Relaxed structures: amorphous In45Si28Sn15W12 oxide

A learned potential made each cell by melting and quenching, and DFT then relaxed it at 0 K.

A cell of the glass, with its volume free (In16O66Si10Sn5W4), relaxed in r2SCAN+rVV10:
101
Lattice="10.9233 0 0 0 10.9233 0 0 0 10.9233" pbc="T T T"
O 9.334 3.329 0.149
O 6.791 3.633 0.217
O 6.902 9.142 0.176
O 0.966 6.085 0.379
O 8.506 6.329 0.418
In 8.807 10.111 0.387
Si 7.993 2.509 0.489
O 10.343 0.685 0.969
O 3.64 8.97 1.009
In 4.823 2.87 1.242
Sn 1.608 4.265 1.214
O 3.499 4.851 1.262
O 5.425 6.663 1.552
In 7.2 5.46 1.704
In 5.666 8.746 1.758
In 0.019 7.101 1.945
O 9.41 8.561 1.935
O 7.847 2.343 2.132
O 2.635 2.612 2.171
O 1.159 8.796 2.246
O 3.117 0.014 2.503
Si 10.436 1.109 2.531
O 5.565 4.317 2.652
O 0.628 5.196 2.741
O 5.317 1.591 2.828
O 10.245 2.728 2.82
W 4.2 5.835 2.8
O 7.256 9.693 2.842
O 2.92 7.098 2.882
W 2.755 9.19 2.999
Si 2.443 1.343 3.159
O 0.915 0.837 3.251
Si 8.739 3.15 3.261
O 8.441 4.723 3.272
O 7.64 7.128 3.266
Si 8.418 8.561 3.258
O 9.301 0.331 3.379
O 4.59 8.888 3.523
In 6.971 0.637 3.787
O 3.264 4.606 4.041
O 5.216 6.375 4.217
In 4.696 3.006 4.381
O 3.058 1.647 4.643
O 8.153 2.437 4.606
In 1.351 5.053 4.74
O 9.205 8.77 4.653
O 2.335 9.481 4.689
In 7.303 5.843 4.981
O 0.76 7.054 4.98
In 9.778 10.717 5.342
O 6.032 1.702 5.443
O 0.473 3.278 5.396
O 6.151 4.12 5.388
In 4.82 8.038 5.57
O 7.589 10.567 5.715
O 0.833 0.526 5.926
Si 7.234 2.995 5.961
O 4.778 10.022 6.059
O 8.38 4.29 6.194
O 6.705 7.403 6.2
In 2.963 0.141 6.262
Si 0.158 6.942 6.467
O 9.552 1.501 6.568
O 9.437 6.797 6.599
W 0.321 2.135 6.769
O 0.555 5.394 6.913
O 3.729 6.916 6.886
In 8.189 8.61 6.858
Sn 6.088 0.365 7.007
O 10.051 9.61 7.207
O 7.067 2.385 7.529
Sn 9.583 4.856 7.638
O 4.345 1.116 7.658
O 1.916 2.17 7.679
O 4.818 4.592 7.836
O 0.735 7.802 7.761
O 1.995 10.126 7.894
Si 4.175 6.035 8.172
O 6.934 9.87 8.162
O 10.456 3.188 8.256
W 0.365 9.773 8.576
O 10.915 0.623 8.8
O 7.963 5.016 8.931
In 6.149 3.656 9.012
O 7.991 7.661 9.017
O 2.818 5.713 9.062
O 10.166 6.095 9.249
O 5.274 6.766 9.174
In 3.11 1.655 9.293
Sn 1.243 6.729 9.444
Sn 6.112 8.522 9.368
O 4.382 9.478 9.488
Si 8.581 6.332 9.748
O 1.778 8.631 9.962
O 10.222 9.259 10.008
In 10.67 2.117 10.186
O 4.662 2.608 10.167
O 2.507 0.129 10.53
Si 3.103 9.553 10.473
O 1.515 3.064 10.589
O 7.864 1.05 10.742

A cell of the glass, with its volume free (In16O66Si10Sn5W4), relaxed in r2SCAN+rVV10:
101
Lattice="10.8768 0 0 0 10.8768 0 0 0 10.8768" pbc="T T T"
In 7.252 6.724 0.122
W 3.244 9.323 0.3
O 10.568 10.311 0.313
Sn 0.887 1.097 0.366
O 4.972 3.235 0.555
O 0.722 4.551 0.63
O 3.106 5.799 0.77
O 4.791 10.856 0.823
O 2.371 10.838 0.912
In 9.512 3.903 1.001
Sn 8.666 10.356 1.041
O 5.742 5.548 1.071
O 7.569 3.609 1.412
Si 1.729 5.442 1.548
Si 6.042 3.961 1.599
In 10.164 7.591 1.561
O 3.411 8.41 1.826
O 8.268 6.74 1.942
O 6.878 9.872 2.013
O 8.922 1.215 2.093
Si 5.636 0.032 2.191
O 0.912 6.659 2.24
O 1.007 1.81 2.302
O 6.306 1.503 2.455
O 9.323 9.155 2.538
In 4.286 5.962 2.8
O 2.346 4.735 2.919
O 5.419 4.131 3.112
Si 7.786 1.505 3.199
O 9.961 4.393 3.166
In 7.428 8.162 3.248
O 5.39 7.619 3.378
O 1.963 10.273 3.59
O 4.875 10.542 3.563
W 1.29 0.992 3.904
O 7.973 2.885 4
In 3.691 8.871 4.016
Si 8.817 4.2 4.332
In 0.833 4.806 4.332
O 7.676 0.361 4.368
O 10.56 0.517 4.404
O 7.776 5.426 4.565
O 2.912 1.5 4.786
O 4.175 5.827 5.032
O 2.181 7.808 4.983
O 0.775 2.77 5.148
In 5.847 4.589 5.158
O 10.262 6.65 5.157
O 7.817 8.673 5.283
In 5.999 10.509 5.432
O 10.695 9.192 5.741
O 9.58 4.012 5.788
In 9.082 10.486 5.823
O 4.577 9.171 5.923
W 0.695 7.686 5.981
Si 3.523 1.988 6.2
O 3.872 3.565 6.194
O 1.39 5.586 6.165
In 8.343 6.816 6.173
O 6.615 3.089 6.338
Si 10.549 2.8 6.375
O 4.888 1.159 6.483
O 9.734 1.43 6.668
Sn 3.227 5.379 6.78
O 6.476 6.012 6.777
O 7.264 0.253 7.072
O 2.167 9.877 7.308
O 2.47 1.679 7.408
O 4.175 6.911 7.735
W 6.42 2.005 7.764
O 0.796 7.694 7.764
O 0.212 3.029 7.881
In 4.062 9.14 7.924
Si 5.822 6.856 7.976
O 6.303 8.423 8.006
Si 2.134 0.321 8.215
O 8.869 6.81 8.159
O 9.28 9.938 8.163
O 7.897 2.528 8.6
O 5.137 2.884 8.739
O 2.892 4.7 8.741
In 9.604 1.318 8.823
O 0.16 5.398 8.931
O 0.722 0.418 9.045
O 5.835 0.447 9.006
Sn 7.352 9.923 8.979
In 0.053 9.118 9.246
O 3.283 10.871 9.333
O 5.98 6.084 9.401
Si 9.746 6.205 9.367
Sn 1.157 3.832 9.48
O 4.491 8.671 9.996
O 8.205 0.459 10.234
In 4.397 4.925 10.205
In 4.407 1.527 10.296
O 10.195 7.483 10.337
O 2.279 2.393 10.364
O 8.811 5.333 10.412
O 1.825 8.628 10.36
O 10.427 2.49 10.508
O 7.72 8.749 10.593

A cell of the glass, with its volume free (In16O68Si10Sn6W4), relaxed in r2SCAN+rVV10:
104
Lattice="11.2161 0 0 0 11.2161 0 0 0 11.2161" pbc="T T T"
O 3.652 6.007 0.149
O 7.654 6.888 0.065
Sn 5.717 6.287 0.227
In 10.692 6.658 0.165
W 2.621 1.658 0.308
O 0.88 2.081 0.272
O 2.042 10.82 0.267
O 8.186 1.174 0.359
Sn 10.226 1.442 0.449
In 3.699 9.439 0.507
O 3.07 3.378 0.667
O 8.302 4.14 0.711
O 5.676 10.71 0.703
O 5.234 8.011 0.975
O 10.941 8.646 0.97
O 5.675 4.855 1.585
O 3.542 1.11 1.748
In 6.765 9.161 1.738
O 10.318 5.603 1.846
Si 9.329 4.365 1.985
O 10.058 2.895 2.079
In 3.646 4.671 2.134
O 10.854 0.469 2.178
O 8.345 10.59 2.209
O 3.731 9.629 2.551
In 10.301 9.711 2.553
O 6.488 1.378 2.891
In 6.532 3.466 2.948
O 7.458 7.684 3.012
In 4.579 0.211 3.273
O 8.311 4.499 3.254
Si 7.551 0.183 3.379
O 2.942 6.028 3.443
O 4.618 3.47 3.747
O 6.389 10.262 3.726
In 10.546 1.753 3.835
O 0.78 9.263 3.971
In 2.857 9.055 4.312
O 8.583 1.007 4.396
O 9.501 9.499 4.419
W 6.56 7.571 4.57
O 4.866 8.048 4.612
O 6.558 5.794 4.833
O 3.265 11.079 4.837
O 1.036 2.238 5.025
Si 2.541 5.916 5
O 10.15 3.564 5.14
O 1.249 4.94 5.134
Si 10.902 9.427 5.204
O 7.149 3.077 5.304
In 8.463 4.841 5.396
O 2.311 7.427 5.573
Si 0.477 3.641 5.737
In 4.917 3.685 5.805
O 7.495 8.213 5.939
O 0.095 10.819 5.975
O 3.713 5.398 6.051
O 6.964 11.18 6.103
O 10.97 8.172 6.23
In 2.126 0.75 6.316
W 7.721 1.533 6.337
O 3.806 2.184 6.755
O 9.097 5.857 6.987
O 9.273 1.354 7.188
O 6.059 4.89 7.24
O 2.791 9.663 7.21
O 0.621 3.61 7.323
In 1.542 8.007 7.501
O 5.157 8.543 7.505
In 7.072 9.599 7.536
O 6.594 2.104 7.613
In 4.665 6.543 7.614
O 9.258 9.668 7.631
Sn 9.629 7.617 7.747
O 4.94 11.057 7.906
Sn 10.697 11.066 8.017
O 1.065 0.986 8.059
Si 4.113 9.686 8.154
O 0.144 6.709 8.278
Sn 4.691 1.723 8.518
O 7.643 7.888 8.71
Si 6.091 4.465 8.829
In 0.127 4.742 8.849
O 2.908 6.716 8.784
O 0.543 9.421 8.75
O 4.763 3.621 9.096
O 7.425 11.023 9.055
O 7.47 3.918 9.441
O 5.743 5.949 9.472
O 4.006 9.372 9.703
O 3.196 1.422 9.842
O 9.684 5.285 9.982
O 9.75 7.969 9.999
O 9.819 2.771 10.173
O 5.81 1.484 10.25
Si 8.136 8.063 10.262
O 10.478 11.148 10.294
Si 8.78 3.992 10.371
Si 2.487 6.58 10.385
O 1.167 5.596 10.544
W 6.945 0.2 10.726
Sn 0.628 9.666 10.692
O 1.995 8.04 10.97
O 7.699 9.447 11.01

A cell of the glass, with its volume free (In16O67Si9Sn5W5), relaxed in r2SCAN+rVV10:
102
Lattice="11.1761 0 0 0 11.1761 0 0 0 11.1761" pbc="T T T"
W 1.577 3.766 0.091
Si 4.398 9.422 0.103
O 11.17 2.784 0.235
W 1.059 10.216 0.237
O 8.831 3.617 0.439
O 6.92 0.35 0.536
Sn 7.525 2.153 0.465
O 5.765 3.169 0.655
O 10.549 9.733 0.887
O 8.088 9.072 1.329
O 1.711 7.171 1.49
O 4.87 9.711 1.673
O 1.83 3.845 1.803
O 10.005 7.268 1.846
O 4.042 1.541 1.914
Si 9.609 8.846 1.913
O 1.716 10.573 1.86
Si 5.149 2.642 2.094
In 10.172 3.085 2.074
O 8.814 1.411 2.182
In 6.6 8.924 2.756
In 3.452 11.047 2.841
O 6.469 2.044 2.855
O 4.768 3.964 2.913
Si 1.596 6.494 2.913
Si 7.682 1.044 3.301
O 9.042 4.353 3.343
O 0.342 5.468 3.299
O 3.001 5.811 3.396
O 7.53 7.07 3.434
O 9.577 9.309 3.439
Sn 9.464 6.32 3.489
O 7.12 10.74 3.718
O 0.13 2.473 3.765
O 1.418 7.666 4.046
Si 3.913 4.673 4.052
O 2.464 1.096 4.292
O 3.259 9.747 4.456
O 5.568 8.506 4.575
Si 0.869 1.277 4.684
O 8.138 1.509 4.801
O 0.115 11.094 4.794
O 3.026 3.666 4.96
In 0.897 4.146 4.962
O 4.978 5.321 5.124
In 8.647 3.462 5.223
In 6.576 6.764 5.246
O 9.914 7.097 5.274
In 10.497 9.279 5.266
O 4.944 0.017 5.627
Si 1.851 7.354 5.583
W 4.353 9.372 5.818
In 3.597 1.779 5.947
O 7.854 5.275 5.873
O 3.399 7.709 5.949
In 7.23 10.953 5.94
O 1.025 2.184 6.082
O 10.301 4.499 6.075
O 1.657 5.811 6.072
O 0.959 8.471 6.352
O 5.321 2.84 6.631
O 9.174 10.409 6.624
O 6.169 9.251 6.875
O 8.002 2.777 7.089
Sn 4.886 4.794 7.11
W 9.439 5.966 7.085
O 5.632 6.642 7.253
O 8.3 7.423 7.268
O 3.559 9.702 7.554
O 6.499 0.585 7.736
O 2.93 1.145 7.812
O 10.929 6.595 7.849
O 0.282 10.483 7.993
Si 9.852 10.897 8.092
In 0.955 1.525 8.151
W 6.658 2.356 8.161
O 3.316 4.322 8.157
In 1.436 5.297 8.23
O 10.033 1.352 8.309
Sn 6.674 7.952 8.312
In 1.628 8.885 8.261
O 8.998 4.901 8.459
O 6.048 4.183 8.699
O 2.467 7.041 8.81
O 0.565 3.474 8.87
In 4.242 0.076 8.992
O 9.006 10.207 9.247
O 5.209 1.849 9.417
O 7.848 2.274 9.622
In 9.774 3.266 9.614
In 4.466 3.68 10.091
O 7.263 7.911 10.1
O 5.442 9.891 10.075
O 0.765 0.428 10.419
O 1.22 8.674 10.388
O 0.917 5.411 10.547
O 2.691 2.553 10.553
In 7.591 9.926 10.649
Sn 2.432 6.856 10.841
O 3.114 10.377 10.824
O 3.314 5.045 11.068
O 4.106 7.86 11.133

A cell of the glass, with its volume free (In16O66Si10Sn5W4), relaxed in r2SCAN+rVV10:
101
Lattice="10.9588 0 0 0 10.9588 0 0 0 10.9588" pbc="T T T"
O 1.734 8.402 0.013
O 8.752 0.568 0.075
Sn 8.966 2.62 0.065
O 10.332 6.664 0.068
In 2.292 10.461 0.066
O 2.459 2.922 0.42
In 9.972 9.905 0.38
O 5.163 5.925 0.468
O 7.056 2.153 0.632
O 2.245 5.827 0.69
W 6.945 0.24 0.844
In 6.159 4.039 0.854
In 8.459 6.29 0.945
Si 1.001 2.646 1.033
O 5.114 8.42 1.185
O 7.867 9.648 1.386
Sn 1.043 7.275 1.484
O 0.999 1.089 1.692
O 3.35 10.33 1.791
O 9.359 2.476 2.034
O 10.904 8.943 1.979
In 3.837 5.845 2.154
O 7.837 4.65 2.254
Si 3.964 8.919 2.262
O 6.158 0.476 2.47
O 0.881 3.308 2.53
O 4.879 3.976 2.471
O 2.867 7.742 2.522
O 8.506 7.246 2.83
O 0.246 6.285 3.013
O 3.142 2.018 3.085
Si 8.639 3.459 3.059
O 5.457 6.728 3.246
In 6.878 8.681 3.187
W 1.104 1.382 3.608
Si 3.937 3.335 3.624
O 4.838 9.329 3.583
In 4.463 0.468 3.823
O 2.914 4.656 3.774
In 10.117 8.471 3.828
O 7.596 2.615 3.961
O 10.426 0.832 4.056
O 9.691 4.252 4.088
Sn 0.858 4.693 4.071
O 8.49 9.704 4.128
O 2.134 0.138 4.316
In 8.164 0.676 4.44
In 8.486 5.924 4.535
O 4.833 2.577 4.772
Si 5.751 6.507 4.821
O 1.083 8.291 4.802
O 1.132 2.787 4.908
O 6.612 5.11 4.983
O 6.925 7.636 5.133
O 6.13 0.043 5.185
O 9.638 7.256 5.603
O 0.893 5.711 5.832
O 4.497 6.601 5.793
In 6.486 3.211 5.914
O 8.035 1.654 6.291
O 3.237 4 6.427
W 0.959 7.492 6.38
Si 6.138 10.539 6.751
In 1.736 2.731 6.957
O 8.243 4.044 6.986
O 2.573 7.817 7.053
In 8.304 8.062 7.072
O 10.819 8.812 7.109
O 4.86 9.47 7.109
O 7.533 9.927 7.229
O 2.108 0.753 7.299
O 10.798 3.398 7.388
O 10.185 0.808 7.522
W 9.305 2.377 7.476
O 5.46 0.86 7.576
Sn 4.682 7.476 7.56
O 5.603 4.066 7.706
Si 3.993 4.309 7.8
O 6.597 6.923 7.782
Sn 3.752 0.058 8.2
O 3.746 5.804 8.418
In 0.549 10.335 8.362
O 9.098 6.622 8.526
In 7.454 5.175 8.562
O 0.744 6.794 8.682
O 3.036 3.301 8.774
O 2.57 9.669 8.978
O 8.55 2.416 9.081
Si 10.312 7.219 9.439
O 4.601 7.851 9.644
O 10.039 8.827 9.567
In 2.546 6.877 9.796
O 3.494 1.027 9.983
Si 3.53 2.646 10.214
O 0.469 0.117 10.306
O 4.933 3.299 10.404
O 7.97 4.556 10.571
O 5.841 10.681 10.588
O 7.168 7.394 10.712
O 10.887 3.057 10.867
Si 5.578 7.428 10.911

A cell of the glass, with its volume free (In14O63Si10Sn5W4), relaxed in r2SCAN+rVV10:
96
Lattice="10.8027 0 0 0 10.8027 0 0 0 10.8027" pbc="T T T"
O 2.866 4.565 0.237
O 8.966 6.754 0.161
O 4.015 1.995 0.259
Si 3.259 9.133 0.3
O 9.059 3.266 0.441
O 6.372 3.112 0.533
O 6.845 8.42 0.506
O 0.827 2.364 0.954
In 9.869 5.162 0.965
Si 8.237 7.868 1.05
O 3.915 7.951 1.214
In 4.55 3.78 1.264
O 9.104 9.25 1.26
O 2.389 10.036 1.346
Si 7.729 3.239 1.398
In 2.692 1.243 1.55
O 5.346 5.704 1.713
In 0.316 9.606 1.722
O 0.768 7.614 1.785
Sn 8.065 0.11 1.871
O 6.045 0.244 1.854
O 10.035 0.718 1.924
O 7.957 4.705 2.102
Si 4.184 6.747 2.219
Si 0.124 2.006 2.426
O 7.739 2.117 2.584
O 2.765 6.078 2.582
O 8.075 7.402 2.629
O 0.236 5.221 2.684
Si 1.215 6.505 2.81
O 1.404 1.398 3.233
O 3.787 3.564 3.222
O 3.903 0.727 3.284
O 10.037 2.978 3.298
Sn 6.927 6.005 3.262
Si 5.424 0.184 3.392
O 5.528 9.4 3.672
O 4.877 6.817 3.759
O 8.36 10.301 3.777
O 0.14 9.538 3.857
O 6.195 1.034 4.542
O 6.562 4.45 4.498
O 1.114 6.68 4.464
In 2.915 2.066 4.589
In 7.622 2.506 4.715
In 10.669 4.335 4.734
In 4.469 4.723 4.845
O 3.08 8.512 5.035
W 9.599 9.733 5.016
O 8.807 5.568 5.221
O 6.854 7.23 5.186
Sn 5.157 8.364 5.256
O 1.345 3.135 5.615
Si 2.188 7.225 5.56
O 4.348 2.972 5.901
O 9.363 3.015 5.862
O 9.709 8.166 5.855
O 10.224 0.268 6.022
O 3.148 5.954 5.981
O 7.704 9.895 6.174
O 4.948 10.263 6.284
O 2.714 0.979 6.51
W 7.486 5.863 6.461
O 5.658 5.52 6.724
O 7.256 1.737 6.82
O 1.473 7.83 6.859
W 6.541 0.125 7.017
In 0.699 1.597 7.018
In 2.907 9.673 6.988
O 10.475 4.94 7.297
O 4.473 8.057 7.258
Si 9.395 3.68 7.38
O 7.911 4.327 7.544
In 10.388 7.053 7.577
Sn 3.792 2.401 7.693
O 8.08 6.991 7.671
Sn 4.126 6.126 7.944
O 1.323 10.417 8.112
O 9.946 2.441 8.339
O 5.155 1.222 8.427
O 3.898 4.193 8.559
O 1.912 2.697 8.658
O 2.156 5.984 8.67
O 6.777 10.14 8.657
O 10.473 8.415 9.035
Si 0.801 9.485 9.355
W 1.96 4.409 9.538
In 5.92 8.435 9.531
O 5.053 6.643 9.567
O 2.159 8.721 9.96
O 0.298 4.682 10.101
O 4.486 9.886 10.344
In 9.948 1.575 10.365
In 5.785 0.966 10.478
O 0.25 10.571 10.45
O 7.938 0.826 10.785
